Relaxed point defects in CsDyS2 (P63/mmc)

Each is one defect in a periodic cell, named by the atoms that it adds and removes. Nearby atoms may have rearranged, and its site needn't be the most stable one. Unless it was free, the lattice is the bulk crystal's, which may come from another functional.

Dy in place of one S atom (Cs14Dy15S27, charge +4, atomic moments summing to 0.8 μB), relaxed in r2SCAN+rVV10:
56
Lattice="8.1013 7.0159 0 -2.0253 10.5239 0 0 0 16.0058" pbc="T T T"
Dy 2.04 3.496 0.012
Dy 6.094 10.522 0.021
Dy 0.03 7.007 0.058
S 4.111 4.709 1.404
S 2.07 8.226 1.445
S 6.081 8.195 1.44
S -0.006 11.668 1.443
S 0.047 4.657 1.507
S 4.042 11.696 1.457
S 6.117 15.188 1.47
Cs 1.901 13.004 3.722
Cs 6.251 5.915 3.78
Cs 2.258 6.007 3.804
Cs -0.001 2.274 3.865
Cs 0.106 9.391 3.915
Cs 4.1 9.389 3.892
Cs 6.063 12.788 3.878
S 0.45 4.725 6.227
S 3.371 11.957 6.438
S 4.624 5.052 6.469
S 6.208 14.993 6.473
S 2.193 8.306 6.695
S -0.431 11.86 7.034
S 6.24 8.459 7.082
Dy 2.874 3.591 7.56
Dy 0.191 6.933 7.867
Dy 4.885 10.504 7.91
Dy 5.95 17.074 7.965
Dy 4.236 13.983 8.065
Dy -0.119 3.35 8.221
Dy 4.064 7 8.244
Dy 1.616 10.504 8.239
S 6.278 12.371 9.168
S 1.952 5.393 9.323
S -0.213 9.118 9.525
S 2.182 12.867 9.521
S 6.086 5.744 9.615
S 3.658 9.258 9.755
Cs 4.01 4.654 12.15
Cs 0.008 4.654 12.247
Cs 1.881 8.04 12.224
Cs 6.08 8.19 12.165
Cs 0.02 11.655 12.159
Cs 4.1 11.716 12.172
Cs 6.04 15.091 12.187
S 0.014 2.33 14.542
S 6.088 5.848 14.526
S 4.06 9.361 14.517
S 2.036 12.859 14.541
S 2.021 5.817 14.59
S -0.012 9.339 14.556
S 6.123 12.847 14.589
Dy 4.072 7.035 15.971
Dy -2.016 10.508 15.993
Dy 2.034 10.524 15.982
Dy 4.079 14.03 15.998

Dy in place of one Cs atom (Cs13Dy15S28, charge +2), loosely relaxed in r2SCAN+rVV10:
56
Lattice="8.1013 7.0159 0 -2.0253 10.5239 0 0 0 16.0058" pbc="T T T"
Dy -0.001 6.986 0.025
Dy 4.069 7.024 0.019
Dy 2.002 10.537 0.022
Dy 2.008 3.503 0.053
Dy 8.097 7.03 0.054
Dy 6.085 10.516 0.052
S 4.072 4.675 1.441
S 2.025 8.185 1.444
S 4.04 11.712 1.441
S 6.063 15.178 1.439
S -0.001 4.602 1.615
S 6.124 8.217 1.592
S -0.063 11.73 1.611
Cs 6.071 5.778 3.907
Cs 2.111 5.895 3.899
Cs 0 9.263 3.901
Cs 3.974 9.401 3.898
Cs 2.104 12.895 3.908
Cs 6.015 12.909 3.91
Dy 0.018 2.35 4.835
S 0.016 4.486 6.288
S 6.262 8.301 6.275
S -0.159 11.799 6.287
S 4.047 4.668 6.518
S 2.034 8.183 6.503
S 4.074 11.685 6.512
S 6.082 15.217 6.517
Dy 2.076 3.512 8.035
Dy 3.977 6.945 7.97
Dy -0.015 7.103 7.959
Dy 2.128 10.492 7.963
Dy 6.06 10.564 8.028
Dy 4.057 14.029 7.954
Dy 6.061 17.504 8.022
S 0.004 2.34 9.393
S 1.988 5.851 9.382
S 6.057 5.885 9.387
S 4.079 9.319 9.377
S 0.024 9.39 9.366
S 2.012 12.822 9.391
S 6.124 12.867 9.395
Cs 0.013 4.66 12.049
Cs 4.042 4.674 12.043
Cs 6.084 8.202 12.047
Cs -0.019 11.692 12.048
Cs 4.053 11.691 12.042
Cs 6.078 15.205 12.039
Cs 2.022 8.184 12.061
S 6.082 5.877 14.536
S 6.095 12.842 14.541
S 1.984 12.853 14.542
S -0.004 2.338 14.576
S 2.024 5.841 14.566
S -0.014 9.349 14.575
S 4.046 9.363 14.568
Dy 4.045 14.031 15.963

Dy in place of one Cs atom (Cs13Dy15S28, charge +1, atomic moments summing to 0.5 μB), loosely relaxed in r2SCAN+rVV10:
56
Lattice="8.1013 7.0159 0 -2.0253 10.5239 0 0 0 16.0058" pbc="T T T"
Dy -0.001 0.017 0.034
Dy 2.008 3.499 0.037
Dy 0.003 6.992 0.005
Dy 4.072 7.029 0.008
Dy 2.003 10.534 0.007
Dy 6.09 10.515 0.038
S 4.069 4.676 1.434
S 2.03 8.185 1.443
S 4.041 11.704 1.438
S 6.07 15.183 1.432
S 0.002 4.626 1.563
S 6.124 8.209 1.565
S -0.047 11.717 1.568
Cs 6.075 5.789 3.919
Cs 2.085 5.873 3.915
Cs 0.003 9.288 3.915
Cs 4.01 9.39 3.932
Cs 2.066 12.883 3.939
Cs 6.032 12.889 3.924
Dy 0.002 2.318 4.931
S 0.01 4.486 6.315
S 6.188 8.259 6.357
S -0.109 11.764 6.359
S 4.057 4.684 6.505
S 2.02 8.191 6.492
S 4.068 11.697 6.51
S 6.088 15.215 6.508
Dy 4.042 6.988 7.948
Dy 2.058 10.519 7.94
Dy 2.085 3.522 8.035
Dy 8.087 7.011 7.995
Dy 0.001 7.118 7.983
Dy 6.029 10.556 8.037
Dy 4.056 14.047 7.958
S 0.005 2.348 9.417
S 2.013 5.855 9.385
S 6.062 5.853 9.436
S 4.044 9.333 9.396
S 0.013 9.357 9.425
S 2.015 12.83 9.415
S 6.117 12.865 9.404
Cs 0.014 4.671 12.024
Cs 4.042 4.677 12.013
Cs 2.033 8.182 12.027
Cs 6.081 8.195 12.014
Cs -0.015 11.687 12.02
Cs 4.052 11.692 12.017
Cs 6.075 15.205 12.007
S 6.082 5.869 14.534
S 6.091 12.842 14.533
S 1.995 12.857 14.534
S -0.003 2.339 14.554
S 2.034 5.84 14.558
S -0.012 9.349 14.557
S 4.051 9.367 14.558
Dy 4.049 14.028 15.963
